Relaxed point defects in Fe3Pt7 (C2/m)

Each is one defect in a periodic cell, named by the atoms that it adds and removes. Nearby atoms may have rearranged, and its site needn't be the most stable one. Unless it was free, the lattice is the bulk crystal's, which may come from another functional.

One Fe vacancy (Fe17Pt42, net moment 70.1 μB), relaxed in r2SCAN:
59
Lattice="-6.1031 3.868 -6.0262 6.3546 3.868 -6.078 0.1257 -7.7359 -6.0521" pbc="T T T"
Pt 1.016 0.002 -16.3
Pt 1.54 -2.083 -14.495
Pt 1.541 2.085 -14.494
Pt -0.344 0.003 -13.948
Pt -0.312 3.871 -13.666
Pt 4.023 -1.957 -13.371
Pt -2.207 -1.909 -13.315
Pt 2.181 0.001 -12.844
Fe 0.256 -1.801 -12.112
Fe 0.257 1.803 -12.115
Fe 0.256 5.936 -12.093
Fe 4.506 -0.001 -11.56
Pt 4.598 -3.861 -11.473
Fe -1.725 3.871 -11.495
Fe -1.76 -3.866 -11.41
Pt -1.634 0.008 -11.436
Pt 2.706 -1.9 -10.914
Pt 2.705 1.898 -10.909
Pt -3.524 1.96 -10.86
Pt -3.516 -1.939 -10.839
Pt 0.81 -3.868 -10.523
Pt 0.81 3.867 -10.537
Pt 0.873 0 -10.286
Pt -1.042 -2.058 -9.715
Pt 5.176 -1.796 -9.743
Pt -1.047 2.082 -9.709
Pt -1.046 5.672 -9.713
Fe 3.321 -3.868 -9.181
Fe 3.325 3.869 -9.184
Fe -2.91 0.003 -9.148
Fe 3.292 0.002 -9.015
Fe -2.944 3.871 -8.97
Pt 1.423 2.081 -8.451
Pt 1.424 -5.684 -8.437
Pt 1.426 -2.067 -8.448
Pt -4.809 1.804 -8.413
Pt -0.483 0.004 -7.909
Pt -0.442 -3.873 -7.658
Pt -0.441 3.871 -7.584
Pt 3.894 -1.962 -7.298
Pt -2.334 -1.913 -7.295
Pt -2.334 1.922 -7.266
Pt 3.896 1.954 -7.3
Fe 2.081 -3.887 -6.654
Pt 2.012 0.001 -6.73
Pt -4.213 3.869 -6.659
Fe 2.108 3.873 -6.657
Fe -4.127 0.015 -6.625
Fe 0.126 -1.81 -6.071
Fe 0.131 1.809 -6.059
Fe 0.125 -5.932 -6.047
Pt -1.76 -0.013 -5.407
Pt -3.639 1.945 -4.786
Pt 2.584 1.913 -4.838
Pt 0.674 -3.864 -4.483
Pt 0.739 -0.002 -4.223
Pt -1.177 -2.069 -3.667
Pt -1.166 2.042 -3.669
Pt -0.608 -0.001 -1.839
